Relaxed surfaces of InGa2S4 (P1)

Miller indices refer to the conventional cell with roughly a = 6.5 Å, b = 6.5 Å, c = 8.3 Å, alpha = 75.0°, beta = 97.4°, gamma = 99.6°. A slab's termination, or an adsorbate's site, needn't be the most stable one. Unless it was free, the lattice is the bulk crystal's, which may come from another functional.

A (20-1) slab (16 Ga, 8 In and 32 S atoms), relaxed in r2SCAN+rVV10 with the first 14 atoms held:
56
Lattice="6.3668 0 0 -2.8494 16.8313 0 0 0 27.4358" pbc="T T F"
S -0.109 3.136 13.318
S 3.174 4.926 13.293
S 3.387 12.553 13.295
S 3.147 9.15 13.426
S 3.349 16.353 13.364
S 0.16 6.973 13.467
S 0.208 14.373 13.512
S 3.147 1.378 13.561
In -0.692 10.709 13.772
Ga 0.986 4.889 14.106
In 4.112 7.065 14.118
Ga -2.037 14.412 14.083
Ga 0.982 1.414 14.241
Ga 1.221 16.326 14.265
S -1.899 14.417 6.999
S 1.345 12.538 7.185
S 1.463 16.388 7.246
S 1.225 1.504 7.303
Ga -0.69 16.368 7.753
Ga 2.299 14.458 7.901
Ga -0.544 13.029 8.105
Ga 1.448 1.851 9.48
S 2.336 10.708 10.148
S -1.131 16.432 10.066
S 3.26 3.137 10.165
S -0.906 5.463 10.206
S 2.534 14.523 10.247
S 2.26 7.123 10.265
S -0.825 12.546 10.274
S -0.779 9.126 10.589
In 5.788 2.963 10.673
Ga 3.324 5.262 10.999
Ga 3.287 12.481 11.031
In 0.239 14.693 11.074
Ga 0.15 7.227 11.191
Ga 3.423 9.045 11.17
S -1.911 13.968 16.228
S 1.162 4.853 16.325
In 3.548 2.86 16.352
S 0.887 1.482 16.491
S 4.325 6.756 16.58
S 1.132 8.782 16.575
S 1.245 16.182 16.602
S 4.398 10.582 16.756
S 1.15 12.559 17.105
Ga 2.075 6.724 17.224
In -1.237 16.106 17.317
Ga -1.003 8.663 17.474
Ga 2.502 14.323 17.452
Ga 2.281 10.667 17.592
S 3.687 15.26 19.145
S 1.99 6.28 19.416
In -0.924 11.703 19.45
S -0.927 8.568 19.717
In 3.033 8.358 19.885
S 2.123 10.579 19.859

A (001) slab (8 Ga, 4 In and 16 S atoms), relaxed in r2SCAN+rVV10 with the first 12 atoms held:
28
Lattice="6.3668 0 0 1.11 6.3371 0 0 0 29.8318" pbc="T T F"
In 2.279 2.45 11.715
S 4.694 3.104 11.784
Ga 4.551 5.271 12.5
S 6.68 6.138 12.744
S 1.313 2.616 13.905
Ga 1.463 4.829 14.368
S 3.628 5.497 14.497
In 3.842 1.902 15.335
S 6.738 5.307 16.262
S 1.554 1.918 17.239
Ga 1.466 4.118 17.772
S 3.655 4.897 18.004
In 3.157 0.276 7.714
S 4.379 3.979 7.939
S 5.687 0.807 9.045
Ga 5.468 3.037 9.525
S 1.316 3.744 9.841
Ga 1.259 5.872 10.645
S 2.406 0.131 10.825
Ga 2.532 0.706 18.793
S 4.786 1.25 18.942
In 4.6 3.544 19.869
S 7.008 4.23 19.97
Ga 5.798 0.058 20.661
S 1.561 0.973 20.905
Ga 4.039 5.873 22.05
S 3.585 3.764 22.077
S 4.839 0.405 22.647
